Relaxed point defects in SiCd2O4 (Fddd)

Each is one defect in a periodic cell, named by the atoms that it adds and removes. Nearby atoms may have rearranged, and its site needn't be the most stable one. Unless it was free, the lattice is the bulk crystal's, which may come from another functional.

O in place of one Cd atom (Cd15O33Si8, charge -3, atomic moments summing to 0.9 μB), loosely relaxed in r2SCAN:
56
Lattice="6.013 -5.9355 4.9071 -6.013 -5.9355 4.9071 6.013 -5.9355 -4.9071" pbc="T T T"
Cd 5.178 -7.514 -3.113
O 7.426 -8.313 -2.282
O 3.279 -6.501 -2.225
Si 2.309 -7.413 -1.261
Cd 3.671 -10.429 -0.58
Cd 9.862 -10.347 -0.583
O 3.248 -8.307 -0.272
O 1.37 -6.567 -0.206
O 1.748 -11.259 0.038
O 7.842 -11.056 0.245
O 5.684 -9.711 0.247
O 2.701 -3.584 0.223
O 4.263 -5.641 0.423
Cd 5.288 -7.572 0.639
Cd -0.65 -7.439 0.573
Si 0.752 -10.386 0.969
Si 6.764 -10.384 1.273
Si 3.552 -4.474 1.271
Cd 2.335 -7.323 1.795
Cd 5.153 -13.323 1.888
O -0.028 -11.441 1.926
O 1.522 -9.328 1.929
O 6.093 -11.461 2.266
O 7.436 -9.309 2.266
O 2.669 -5.227 2.417
O -1.163 -3.675 2.415
O 7.369 -14.218 2.636
O 0.091 -6.519 2.623
O 6.156 -6.549 2.639
O -1.593 -8.449 2.748
O 4.233 -8.331 2.684
O 3.095 -12.317 2.751
Cd 0.753 -4.449 3.175
Cd -1.275 -10.536 3.456
Cd 2.767 -10.234 3.461
Si 5.205 -7.421 3.648
Si 2.235 -13.34 3.705
Si -0.727 -7.432 3.704
Cd 6.761 -10.387 4.232
O 0.746 -10.387 4.633
O 4.265 -6.531 4.64
O 3.305 -14.147 4.661
O 6.146 -8.27 4.7
O -1.791 -6.628 4.669
O 1.21 -12.711 4.789
O 0.304 -8.068 4.777
O 5.776 -15.452 4.934
O 4.809 -11.255 5.13
O 3.247 -9.197 5.336
Cd -3.858 -7.4 5.481
Cd 2.227 -7.26 5.546
Si 3.964 -10.366 6.181
Cd 2.364 -13.384 6.797
Cd 0.752 -10.384 6.869
O 2.899 -11.276 7.032
O -1.397 -9.495 7.024

O in place of one Si atom (Cd16O33Si7, charge +2), loosely relaxed in r2SCAN:
56
Lattice="6.013 -5.9355 4.9071 -6.013 -5.9355 4.9071 6.013 -5.9355 -4.9071" pbc="T T T"
Cd 5.286 -7.389 -3.027
O 7.36 -8.301 -2.252
O 3.147 -6.55 -2.255
Cd 3.686 -4.421 -1.864
Si 2.244 -7.438 -1.209
Cd 3.831 -10.363 -0.584
Cd 9.683 -10.421 -0.597
Cd 0.784 -4.44 -0.563
O 3.199 -8.277 -0.17
O 1.29 -6.569 -0.193
O 1.874 -11.217 -0.053
O 7.679 -11.286 0.193
O 5.828 -9.528 0.206
O 4.669 -5.353 0.241
O 2.882 -3.516 0.189
O -0.03 -9.58 0.376
Cd 5.28 -7.436 0.577
Si 6.762 -10.417 1.228
O 0.75 -10.309 1.221
Si 3.77 -4.418 1.237
Cd 2.285 -7.341 1.833
Cd 5.26 -13.366 1.859
O 1.511 -9.561 2.055
O 7.695 -9.527 2.246
O 2.772 -5.244 2.24
O 5.84 -11.282 2.266
O -1.373 -3.533 2.261
O -0.373 -11.221 2.498
O 3.161 -12.441 2.62
O -1.682 -8.274 2.616
O 0.229 -6.574 2.644
O 6.146 -6.606 2.617
O 7.326 -14.259 2.684
O 4.188 -8.287 2.729
Cd 0.714 -4.442 3.013
Cd 3.835 -10.421 3.059
Si 2.296 -13.362 3.671
Si -0.732 -7.439 3.659
Si 5.221 -7.427 3.693
Cd 0.727 -10.449 4.389
O 3.327 -14.219 4.641
O 1.368 -12.539 4.74
O 0.194 -8.326 4.676
O 6.175 -8.295 4.707
O -1.637 -6.549 4.704
O 4.354 -6.504 4.738
O 4.733 -11.194 5.118
O 2.774 -9.54 5.08
Cd 5.252 -13.285 5.525
Cd -3.794 -7.38 5.489
Cd 2.258 -7.433 5.497
Si 3.743 -10.365 6.123
Cd 2.247 -13.375 6.782
O 2.831 -11.285 7.123
O -1.271 -9.536 7.188
Cd 0.769 -10.449 7.872

O in place of one Si atom (Cd16O33Si7, charge -2), loosely relaxed in r2SCAN:
56
Lattice="6.013 -5.9355 4.9071 -6.013 -5.9355 4.9071 6.013 -5.9355 -4.9071" pbc="T T T"
Cd 5.186 -7.356 -2.977
O 2.978 -6.471 -2.356
O 7.3 -8.286 -2.215
Cd 3.784 -4.441 -1.968
Si 2.215 -7.398 -1.27
Cd 3.897 -10.315 -0.649
Cd 0.772 -4.459 -0.562
Cd 9.737 -10.449 -0.534
O 3.258 -8.2 -0.295
O 1.292 -6.574 -0.197
O 0.206 -2.347 -0.155
O 7.662 -11.287 0.185
O 5.859 -9.503 0.206
O 4.547 -5.398 0.217
O 2.745 -3.544 0.193
O 2.117 -11.042 0.421
Cd 5.295 -7.388 0.565
O 1.336 -10.016 1.068
Si 6.771 -10.405 1.229
Si 3.681 -4.447 1.191
Cd 2.287 -7.422 1.808
Cd 5.271 -13.409 1.898
O 5.834 -11.307 2.229
O 2.752 -5.31 2.246
O -1.303 -3.556 2.196
O 1.985 -9.547 2.332
O 7.658 -9.533 2.286
O -0.383 -11.357 2.464
O 7.339 -14.268 2.628
O 4.479 -8.349 2.592
O -1.754 -8.224 2.667
O 0.185 -6.552 2.654
O 3.237 -12.579 2.79
O 6.256 -6.515 2.774
Cd 0.761 -4.456 3.017
Cd 3.867 -10.47 3.054
Si 5.281 -7.454 3.697
Si -0.764 -7.412 3.677
Si 2.198 -13.389 3.766
Cd 0.676 -10.432 4.093
O 0.194 -8.332 4.635
O 4.213 -6.676 4.642
O 5.53 -15.384 4.739
O -1.661 -6.55 4.739
O 2.962 -14.318 4.845
O 1.3 -12.446 4.761
O 2.846 -9.563 5.063
O 4.721 -11.311 5.156
Cd 5.213 -13.463 5.443
Cd 2.208 -7.482 5.46
Cd -3.809 -7.35 5.617
Si 3.754 -10.403 6.123
Cd 2.229 -13.337 6.841
O -1.379 -9.496 7.041
O 2.832 -11.231 7.189
Cd 0.69 -10.354 8.096

O in place of one Si atom (Cd16O33Si7, charge -4), loosely relaxed in r2SCAN:
56
Lattice="6.013 -5.9355 4.9071 -6.013 -5.9355 4.9071 6.013 -5.9355 -4.9071" pbc="T T T"
Cd 5.45 -7.328 -3.339
O 7.464 -8.287 -2.194
Cd 3.68 -4.432 -1.981
O 5.185 -5.923 -1.817
Si 2.117 -7.411 -1.325
Cd 9.647 -10.389 -0.469
Cd 3.767 -10.307 -0.511
O 3.264 -8.166 -0.456
O 1.251 -6.62 -0.179
O 1.912 -11.429 -0.066
O 7.607 -11.234 0.141
O 5.826 -9.43 0.137
Cd 5.318 -7.225 0.101
O 2.754 -3.713 0.16
Cd -0.773 -7.556 0.646
O 4.858 -5.196 0.625
O 1.143 -11.764 1.201
Si 6.737 -10.303 1.182
Si 3.698 -4.402 1.336
Cd 2.344 -7.404 1.815
Cd 5.364 -13.325 1.918
O 5.8 -11.154 2.218
O 7.691 -9.443 2.18
O -1.148 -3.495 2.168
O 1.942 -9.349 2.324
O 2.71 -5.31 2.282
O 8.634 -12.334 2.437
O 4.536 -8.273 2.353
O 7.191 -14.371 2.726
O 0.136 -6.546 2.656
O 6.302 -6.443 2.707
O 3.421 -12.521 2.793
O -1.832 -8.207 2.85
Cd 3.726 -10.321 3
Cd 0.724 -4.424 3.006
Si 5.307 -7.444 3.502
Si 2.342 -13.304 3.728
Cd 0.68 -10.406 3.661
Si -0.736 -7.392 3.737
Cd 6.727 -10.462 4.275
O 6.184 -8.369 4.536
O 4.243 -6.662 4.488
O 1.454 -12.289 4.648
O 0.211 -8.343 4.669
O -1.512 -6.471 4.841
O 3.054 -14.193 4.889
O 3.001 -9.471 5.125
O 5.455 -15.563 5.247
O 4.767 -11.322 5.163
Cd 2.226 -7.471 5.35
Cd -3.558 -7.539 5.549
Si 3.881 -10.359 6.151
Cd 2.206 -13.188 6.804
O 3.02 -11.189 7.249
O -1.694 -9.259 7.276
Cd 0.508 -10.361 8.403

O in place of one Si atom (Cd16O33Si7, charge +1, atomic moments summing to 0.8 μB), relaxed in r2SCAN:
56
Lattice="6.013 -5.9355 4.9071 -6.013 -5.9355 4.9071 6.013 -5.9355 -4.9071" pbc="T T T"
Cd 5.272 -7.407 -3.048
O 3.138 -6.559 -2.261
O 7.372 -8.299 -2.245
Cd 3.686 -4.431 -1.847
Si 2.229 -7.437 -1.225
Cd 3.829 -10.368 -0.606
Cd 9.695 -10.41 -0.598
Cd 0.776 -4.44 -0.568
O 1.834 -11.342 -0.2
O 3.171 -8.279 -0.175
O 1.281 -6.558 -0.207
O 7.685 -11.273 0.195
O 5.824 -9.515 0.217
O 2.845 -3.549 0.206
O 4.677 -5.346 0.257
O -0.021 -9.518 0.38
Cd 5.259 -7.435 0.563
Cd -0.76 -7.334 0.627
Si 6.765 -10.399 1.227
O 0.748 -10.238 1.226
Si 3.761 -4.427 1.246
Cd 2.266 -7.331 1.821
Cd 5.268 -13.356 1.855
O 1.508 -9.51 2.067
O 7.704 -9.514 2.236
O -1.344 -3.549 2.247
O 5.842 -11.271 2.261
O 2.792 -5.263 2.267
O 3.16 -12.43 2.628
O -1.665 -8.281 2.626
O 6.14 -6.611 2.604
O 7.297 -14.269 2.688
O -0.334 -11.341 2.652
O 4.182 -8.286 2.717
O 0.226 -6.558 2.657
Cd 0.724 -4.439 3.023
Cd 3.832 -10.409 3.055
Si 2.303 -13.361 3.678
Si -0.723 -7.438 3.674
Si 5.214 -7.426 3.681
Cd 0.749 -10.444 4.439
O 3.332 -14.222 4.644
O 0.222 -8.333 4.669
O 6.157 -8.3 4.697
O -1.631 -6.56 4.712
O 4.357 -6.495 4.729
O 1.379 -12.545 4.754
O 4.721 -11.202 5.097
O 2.792 -9.518 5.085
Cd -3.767 -7.406 5.5
Cd 2.252 -7.423 5.503
Si 3.754 -10.364 6.115
Cd 2.262 -13.371 6.795
O 2.836 -11.28 7.106
O -1.29 -9.514 7.181
Cd 0.751 -10.443 7.828

O in place of one Si atom (Cd16O33Si7, charge -1, atomic moments summing to 0.9 μB), loosely relaxed in r2SCAN:
56
Lattice="6.013 -5.9355 4.9071 -6.013 -5.9355 4.9071 6.013 -5.9355 -4.9071" pbc="T T T"
Cd 5.233 -7.342 -3
O 3.088 -6.495 -2.308
O 7.295 -8.281 -2.24
Cd 3.75 -4.414 -1.932
Si 2.225 -7.394 -1.267
Cd 9.767 -10.425 -0.554
Cd 3.868 -10.316 -0.632
Cd 0.756 -4.449 -0.565
O 3.192 -8.242 -0.247
O 1.293 -6.545 -0.22
O 0.223 -2.339 -0.18
O 7.678 -11.269 0.188
O 5.846 -9.496 0.206
O 4.616 -5.388 0.234
O 2.775 -3.588 0.179
O 1.987 -11.106 0.361
Cd 5.275 -7.406 0.596
Si 6.773 -10.39 1.223
O 1.166 -10.334 1.227
Si 3.711 -4.463 1.206
Cd 2.246 -7.432 1.802
Cd 5.28 -13.382 1.866
O 5.835 -11.286 2.228
O 1.95 -9.634 2.235
O -1.32 -3.541 2.203
O 7.664 -9.511 2.272
O 2.785 -5.326 2.256
O -0.351 -11.306 2.547
O 7.341 -14.222 2.599
O -1.737 -8.223 2.639
O 0.204 -6.549 2.64
O 3.216 -12.557 2.73
O 4.379 -8.32 2.65
O 6.217 -6.52 2.727
Cd 0.767 -4.451 3.012
Cd 3.867 -10.467 3.074
Si 2.211 -13.383 3.731
Si -0.76 -7.402 3.655
Si 5.27 -7.434 3.702
Cd 0.705 -10.413 4.252
O 0.189 -8.303 4.64
O 4.272 -6.625 4.708
O -1.68 -6.531 4.699
O 5.628 -15.383 4.762
O 3.032 -14.302 4.784
O 1.311 -12.473 4.753
O 2.81 -9.554 5.072
O 4.69 -11.298 5.159
Cd 5.219 -13.438 5.424
Cd 2.237 -7.447 5.464
Cd -3.753 -7.413 5.57
Si 3.735 -10.386 6.135
Cd 2.233 -13.328 6.807
O -1.373 -9.48 7.063
O 2.804 -11.215 7.2
Cd 0.705 -10.344 8.022

Cd in place of one O atom (Cd17O31Si8, charge +2), loosely relaxed in r2SCAN:
56
Lattice="6.013 -5.9355 4.9071 -6.013 -5.9355 4.9071 6.013 -5.9355 -4.9071" pbc="T T T"
Cd 5.285 -7.395 -3.059
O 7.41 -8.286 -2.312
O 3.217 -6.582 -2.332
Cd 3.742 -4.47 -1.912
Si 2.285 -7.433 -1.297
Cd 3.769 -10.375 -0.594
Cd 9.825 -10.421 -0.582
O 1.291 -6.481 -0.367
O 3.175 -8.265 -0.208
O 0.232 -2.351 -0.177
O 4.653 -5.407 0.144
O 7.765 -11.274 0.157
O 1.749 -11.18 0.247
O 3.089 -3.393 0.197
O 5.82 -9.568 0.257
Cd 1.025 -4.3 0.326
Cd -0.794 -7.505 0.649
Cd 5.294 -7.453 0.575
Si 6.868 -10.397 1.182
Si 0.706 -10.342 1.195
Si 3.822 -4.477 1.185
Cd 5.258 -13.664 1.662
Cd 2.271 -7.363 1.819
O 2.622 -5.226 2.014
O -0.189 -11.246 2.219
O 1.526 -9.37 2.224
O -1.276 -3.568 2.224
O 7.699 -9.584 2.3
O 7.351 -14.265 2.606
O -1.686 -8.292 2.643
O 4.353 -8.335 2.619
O 6.258 -6.616 2.638
O 0.202 -6.526 2.629
O 3.32 -12.459 2.721
Cd 3.39 -10.243 2.963
Cd 5.774 -11.512 3.141
Cd 0.709 -4.428 3.171
Si -0.724 -7.417 3.64
Si 2.296 -13.368 3.674
Si 5.302 -7.477 3.656
Cd 0.666 -10.45 4.331
O 0.229 -8.332 4.63
O 4.321 -6.589 4.622
O 3.181 -14.274 4.709
O 1.333 -12.5 4.671
O -1.606 -6.533 4.711
O 5.813 -15.463 5.027
O 2.847 -9.6 5.087
O 4.853 -11.271 5.159
Cd 2.309 -7.471 5.429
Cd -3.712 -7.304 5.473
Si 3.812 -10.415 6.127
Cd 2.259 -13.398 6.791
O 2.912 -11.31 7.153
O -1.229 -9.738 7.213
Cd 0.856 -10.46 7.933

Cd in place of one O atom (Cd17O31Si8, charge +4), loosely relaxed in r2SCAN:
56
Lattice="6.013 -5.9355 4.9071 -6.013 -5.9355 4.9071 6.013 -5.9355 -4.9071" pbc="T T T"
Cd 5.227 -7.346 -3.103
O 7.357 -8.137 -2.391
O 3.065 -6.515 -2.405
Cd 3.787 -4.388 -1.883
Si 2.171 -7.415 -1.361
Cd 10.097 -10.608 -0.482
Cd 3.774 -10.242 -0.453
O 8.702 -8.768 -0.171
O 0.287 -2.323 -0.2
O 2.989 -8.127 -0.149
O 6.007 -9.359 0.03
Cd 0.935 -4.343 -0.01
O 7.801 -11.218 0.13
O 4.639 -5.378 0.086
O 1.694 -11.165 0.243
O 3.036 -3.389 0.222
O -0.18 -9.371 0.278
Cd 5.222 -7.392 0.534
Si 7.502 -9.674 0.553
Cd -0.665 -7.312 0.741
Si 3.709 -4.562 1.15
Si 0.742 -10.312 1.276
O 2.45 -5.389 1.776
Cd 5.119 -13.866 1.906
Cd 6.57 -11.545 2.096
Cd 2.372 -7.53 2.055
O -0.281 -11.208 2.188
O 7.673 -9.543 2.171
O -1.37 -3.431 2.344
O 1.684 -9.56 2.383
O 7.297 -14.332 2.557
O 4.483 -8.629 2.584
O 6.145 -6.631 2.595
O -1.804 -8.117 2.807
O 0.256 -6.593 2.776
Cd 0.638 -4.431 2.869
O 3.568 -12.727 3.052
Cd 3.625 -10.514 3.273
Si 5.296 -7.618 3.595
Si 2.232 -13.426 3.709
Si -0.752 -7.348 3.82
O 6.983 -12.32 4.105
Cd 0.685 -10.452 4.381
O 4.185 -6.803 4.496
O 1.458 -12.49 4.78
O 0.121 -8.349 4.796
O -1.47 -6.375 4.981
O 2.76 -9.654 5.191
O 4.82 -11.173 5.315
Cd 2.239 -7.552 5.345
Cd -3.722 -7.292 5.474
Si 3.766 -10.348 6.275
Cd 2.234 -13.231 7.031
O -1.383 -9.951 7.294
O 2.926 -11.221 7.371
Cd 0.836 -10.492 7.965

Cd in place of one O atom (Cd17O31Si8, charge +3, atomic moments summing to 0.7 μB), loosely relaxed in r2SCAN:
56
Lattice="6.013 -5.9355 4.9071 -6.013 -5.9355 4.9071 6.013 -5.9355 -4.9071" pbc="T T T"
Cd 5.22 -7.382 -3.096
O 7.282 -8.237 -2.356
O 3.157 -6.547 -2.368
Cd 3.798 -4.446 -1.885
Si 2.214 -7.391 -1.336
Cd 10.078 -10.617 -0.597
O 1.1 -6.38 -0.642
Cd 3.764 -10.276 -0.494
O 3.057 -8.161 -0.156
O 0.331 -2.37 -0.218
O 8.686 -8.722 -0.124
O 7.935 -11.205 0.009
O 6.03 -9.433 0.118
O 4.671 -5.38 0.124
O 1.695 -11.177 0.239
O -0.204 -9.426 0.245
Cd 0.965 -4.365 0.176
O 3.052 -3.396 0.201
Si 7.553 -9.752 0.581
Cd 5.247 -7.421 0.552
Cd -0.669 -7.351 0.669
Si 3.77 -4.509 1.161
Si 0.731 -10.329 1.26
Cd 5.211 -13.683 1.878
O 2.557 -5.341 1.881
Cd 2.377 -7.497 2.001
O -0.23 -11.239 2.214
O 7.741 -9.601 2.19
O 1.655 -9.512 2.337
O -1.347 -3.508 2.315
Cd 6.155 -11.175 2.448
O 7.33 -14.301 2.595
O 4.489 -8.601 2.595
O 6.165 -6.627 2.627
O -1.764 -8.201 2.685
O 0.251 -6.621 2.706
O 3.408 -12.727 2.945
Cd 0.634 -4.494 2.967
Cd 3.526 -10.501 3.216
Si 5.318 -7.621 3.625
Si 2.152 -13.452 3.71
Si -0.774 -7.395 3.731
Cd 0.687 -10.426 4.38
O 4.25 -6.814 4.569
O 0.108 -8.339 4.748
O 1.375 -12.489 4.753
O -1.607 -6.438 4.789
O 4.764 -11.216 5.243
O 2.772 -9.577 5.164
Cd 2.188 -7.451 5.424
Cd -3.705 -7.3 5.528
Si 3.746 -10.36 6.219
Cd 2.243 -13.272 7.048
O 2.865 -11.228 7.283
O -1.314 -9.81 7.255
Cd 0.836 -10.46 7.956

Cd in place of one Si atom (Cd17O32Si7, charge -2), loosely relaxed in r2SCAN:
56
Lattice="6.013 -5.9355 4.9071 -6.013 -5.9355 4.9071 6.013 -5.9355 -4.9071" pbc="T T T"
Cd 5.225 -7.421 -3.033
O 7.339 -8.284 -2.255
O 3.059 -6.534 -2.319
Cd 3.738 -4.477 -1.857
Si 2.214 -7.431 -1.257
Cd 3.776 -10.415 -0.598
Cd 9.75 -10.363 -0.603
Cd 0.753 -4.452 -0.601
O 3.193 -8.291 -0.263
O 1.895 -11.437 -0.21
O 1.324 -6.556 -0.2
O 7.692 -11.258 0.198
O 5.833 -9.52 0.199
O 2.748 -3.6 0.179
O 4.592 -5.381 0.273
Cd 5.265 -7.418 0.535
Cd 0.748 -10.369 1.223
Si 6.764 -10.389 1.226
Si 3.68 -4.452 1.224
Cd 5.267 -13.359 1.918
Cd 2.295 -7.413 1.878
O 5.835 -11.258 2.255
O 7.692 -9.519 2.255
O 2.745 -5.299 2.271
O -1.246 -3.599 2.274
O 7.312 -14.245 2.618
O 4.46 -8.304 2.585
O 6.221 -6.532 2.617
O 3.198 -12.486 2.721
O -0.393 -11.435 2.661
O 1.903 -9.333 2.672
O -1.69 -8.29 2.714
O 0.178 -6.554 2.652
Cd 3.78 -10.362 3.055
Cd 0.749 -4.451 3.054
Si 5.303 -7.408 3.649
Si 2.214 -13.344 3.71
Si -0.712 -7.431 3.709
Cd 0.751 -10.389 4.343
O 4.321 -6.549 4.64
O 5.615 -15.264 4.682
O 1.296 -12.467 4.741
O 0.205 -8.309 4.74
O 6.191 -8.284 4.707
O 3.054 -14.242 4.775
O -1.555 -6.537 4.773
O 4.769 -11.232 5.09
O 2.917 -9.461 5.187
Cd 2.251 -7.422 5.443
Cd 5.22 -13.346 5.482
Cd -3.722 -7.421 5.486
Si 3.835 -10.385 6.136
Cd 2.251 -13.354 6.825
O 2.921 -11.315 7.085
O -1.414 -9.463 7.078
Cd 0.753 -10.389 7.92

Cd in place of one Si atom (Cd17O32Si7, charge -1, atomic moments summing to 0.9 μB), loosely relaxed in r2SCAN:
56
Lattice="6.013 -5.9355 4.9071 -6.013 -5.9355 4.9071 6.013 -5.9355 -4.9071" pbc="T T T"
Cd 5.235 -7.448 -3.031
O 7.348 -8.287 -2.255
O 3.121 -6.547 -2.289
Cd 3.743 -4.481 -1.843
Si 2.229 -7.435 -1.247
Cd 3.776 -10.417 -0.616
Cd 9.76 -10.357 -0.607
Cd 0.751 -4.453 -0.601
O 1.838 -11.449 -0.225
O 3.173 -8.319 -0.238
O 1.336 -6.549 -0.199
O 7.699 -11.252 0.2
O 5.828 -9.52 0.2
O 2.766 -3.61 0.178
O 4.624 -5.373 0.272
Cd 5.26 -7.428 0.547
Cd 0.759 -10.397 1.226
Si 6.764 -10.386 1.227
Si 3.698 -4.452 1.229
Cd 5.26 -13.345 1.905
Cd 2.276 -7.387 1.872
O 5.828 -11.253 2.253
O 7.698 -9.52 2.254
O 2.765 -5.293 2.279
O -1.264 -3.609 2.273
O 7.325 -14.222 2.608
O 4.392 -8.289 2.617
O 6.201 -6.548 2.612
O 3.173 -12.454 2.687
O -0.332 -11.444 2.674
O 1.833 -9.327 2.668
O -1.671 -8.316 2.688
O 0.166 -6.547 2.653
Cd 3.773 -10.355 3.063
Cd 0.752 -4.45 3.054
Si 2.229 -13.337 3.698
Si -0.728 -7.434 3.698
Si 5.285 -7.403 3.662
Cd 0.75 -10.388 4.42
O 5.688 -15.265 4.692
O 3.123 -14.225 4.74
O 0.19 -8.289 4.747
O 6.18 -8.29 4.706
O -1.619 -6.548 4.743
O 4.343 -6.521 4.674
O 1.313 -12.485 4.751
O 4.749 -11.23 5.082
O 2.889 -9.467 5.174
Cd 5.237 -13.326 5.484
Cd -3.736 -7.451 5.486
Cd 2.255 -7.409 5.455
Si 3.817 -10.387 6.131
Cd 2.255 -13.364 6.812
O 2.889 -11.307 7.088
O -1.386 -9.467 7.09
Cd 0.751 -10.386 7.845

Si in place of one O atom (Cd16O31Si9, charge +2), loosely relaxed in r2SCAN:
56
Lattice="6.013 -5.9355 4.9071 -6.013 -5.9355 4.9071 6.013 -5.9355 -4.9071" pbc="T T T"
Cd 5.36 -7.447 -3.022
O 3.367 -6.64 -2.404
O 7.335 -8.341 -2.182
Cd 3.798 -4.511 -1.966
Si 2.361 -7.454 -1.431
Cd 3.787 -10.315 -0.764
O 1.252 -6.317 -0.846
Cd 9.739 -10.304 -0.436
O 3.094 -8.153 -0.167
Cd 1.136 -4.065 -0.034
O 1.777 -11.058 0.143
O 4.576 -5.343 0.073
O 3.182 -3.193 0.29
O 7.582 -11.293 0.429
O 5.671 -9.594 0.459
Cd 5.216 -7.409 0.573
Cd -0.895 -7.499 0.786
Si 0.734 -10.284 1.155
Si 3.739 -4.463 1.154
Si 6.661 -10.417 1.482
O 2.383 -5.198 1.72
Cd 5.215 -13.837 1.903
Cd 2.251 -7.339 1.892
O -0.147 -11.245 2.136
O -1.154 -3.7 2.065
O 1.548 -9.358 2.228
O 7.609 -14.448 2.513
O 7.644 -9.576 2.494
O 4.316 -8.215 2.611
O 6.24 -6.56 2.63
O 2.938 -12.261 2.744
O -1.719 -8.32 2.734
O 0.182 -6.591 2.687
Cd 3.558 -10.203 2.752
Si 5.763 -11.945 3.298
Cd 0.743 -4.495 3.274
Si 2.149 -13.296 3.739
Si -0.774 -7.427 3.748
Si 5.234 -7.339 3.656
Cd 0.72 -10.424 4.268
O 4.173 -6.465 4.534
O 3.138 -14.15 4.743
O -1.623 -6.439 4.724
O 1.162 -12.504 4.766
O 5.024 -11.267 4.786
O 0.159 -8.346 4.76
O 6.178 -8.092 4.765
O 2.964 -9.616 4.92
O 5.802 -15.378 5.036
Cd 2.281 -7.495 5.372
Cd -3.662 -7.152 5.577
Si 3.923 -10.463 5.917
Cd 2.186 -13.444 6.845
O 3.089 -11.454 6.885
O -1.352 -9.953 7.316
Cd 0.856 -10.478 7.886

Si in place of one O atom (Cd16O31Si9, charge +4), loosely relaxed in r2SCAN:
56
Lattice="6.013 -5.9355 4.9071 -6.013 -5.9355 4.9071 6.013 -5.9355 -4.9071" pbc="T T T"
Cd 5.342 -7.343 -3.083
O 7.386 -8.274 -2.276
O 2.875 -6.414 -2.315
Cd 3.82 -4.361 -1.867
Si 2.43 -7.553 -1.139
O 1.163 -6.465 -0.652
Cd 9.95 -10.347 -0.583
Cd 3.748 -10.419 -0.534
Cd 0.869 -4.292 -0.083
O 0.233 -2.26 -0.138
O 7.863 -11.191 0.049
O 3.239 -8.26 -0.015
O -0.071 -9.341 0.148
O 4.607 -5.448 0.07
O 1.692 -11.184 0.213
O 2.966 -3.468 0.228
O 5.76 -9.633 0.306
Cd 5.373 -7.447 0.619
Si 6.965 -10.335 1.058
Si 0.736 -10.298 1.211
Si 3.764 -4.567 1.16
Cd 4.93 -13.637 1.68
Cd 2.294 -7.486 2.046
O 2.654 -5.383 2.02
O -0.297 -11.184 2.138
O 1.654 -9.521 2.325
O 7.584 -9.739 2.411
O -1.47 -3.359 2.353
Si 7.084 -12.302 2.523
O 7.373 -14.116 2.616
O -1.752 -8.209 2.643
O 6.248 -6.635 2.611
O 4.381 -8.421 2.701
O 0.19 -6.517 2.657
O 3.347 -12.515 2.799
Cd 0.73 -4.416 2.969
Cd 3.663 -10.403 3.167
Si 2.272 -13.382 3.726
Si 5.299 -7.464 3.658
Si -0.767 -7.382 3.661
Cd 0.683 -10.425 4.334
O 4.309 -6.545 4.59
O 1.325 -12.477 4.7
O 0.173 -8.292 4.672
O -1.673 -6.538 4.743
O 3.096 -14.307 4.805
Cd 2.312 -7.471 5.032
O 2.753 -9.572 5.139
O 4.83 -11.109 5.255
Cd 5.141 -13.285 5.523
Cd -3.789 -7.324 5.467
Si 3.75 -10.296 6.216
Cd 2.257 -13.344 6.839
O -1.235 -9.781 7.15
O 2.86 -11.226 7.228
Cd 0.81 -10.457 7.925

Si in place of one O atom (Cd16O31Si9, charge -2), loosely relaxed in r2SCAN:
56
Lattice="6.013 -5.9355 4.9071 -6.013 -5.9355 4.9071 6.013 -5.9355 -4.9071" pbc="T T T"
Cd 5.282 -7.421 -3.009
O 7.322 -8.309 -2.313
O 3.208 -6.622 -2.252
Cd 3.77 -4.509 -1.904
Si 2.338 -7.532 -1.203
Cd 9.83 -10.307 -0.678
O 1.38 -6.626 -0.221
O 3.258 -8.359 -0.137
O 7.935 -11.212 0.036
O 6.293 -9.222 0.014
Cd 3.921 -10.508 0.051
O 4.595 -5.417 0.131
O 2.807 -3.594 0.142
O -0.196 -9.522 0.166
O 1.663 -11.23 0.26
Cd 5.234 -7.451 0.697
Si 7.047 -10.255 1.02
Si 3.696 -4.517 1.15
Si 0.705 -10.361 1.257
Cd 5.389 -13.666 1.93
Cd 2.18 -7.369 1.86
Si 5.453 -11.326 2.099
O 7.985 -9.469 2.102
O 2.72 -5.282 2.19
O -0.21 -11.251 2.279
O 1.553 -9.418 2.283
O -1.405 -3.5 2.403
O -1.483 -8.446 2.452
O 7.487 -14.398 2.681
O 2.681 -12.173 2.672
O 4.19 -8.045 2.731
O 0.217 -6.552 2.728
O 6.272 -6.605 2.7
Cd 0.643 -4.439 2.926
Cd 3.59 -10.193 3.171
Si -0.778 -7.514 3.586
Si 2.107 -13.283 3.67
Si 5.271 -7.359 3.743
Cd 6.686 -10.413 4.197
O -1.973 -6.742 4.348
Cd 0.715 -10.45 4.356
O 3.249 -14.097 4.518
O 0.135 -8.351 4.683
O 6.166 -8.314 4.726
O 1.21 -12.525 4.819
O 4.443 -6.438 4.799
O 2.855 -9.458 5.181
Cd 5.282 -13.325 5.348
O 4.766 -11.229 5.376
Cd -3.758 -7.412 5.542
Cd 2.25 -7.363 5.501
Si 3.75 -10.338 6.271
Cd 2.403 -13.32 6.78
O 2.745 -11.253 7.134
O -1.26 -9.72 7.082
Cd 0.868 -10.495 8.046
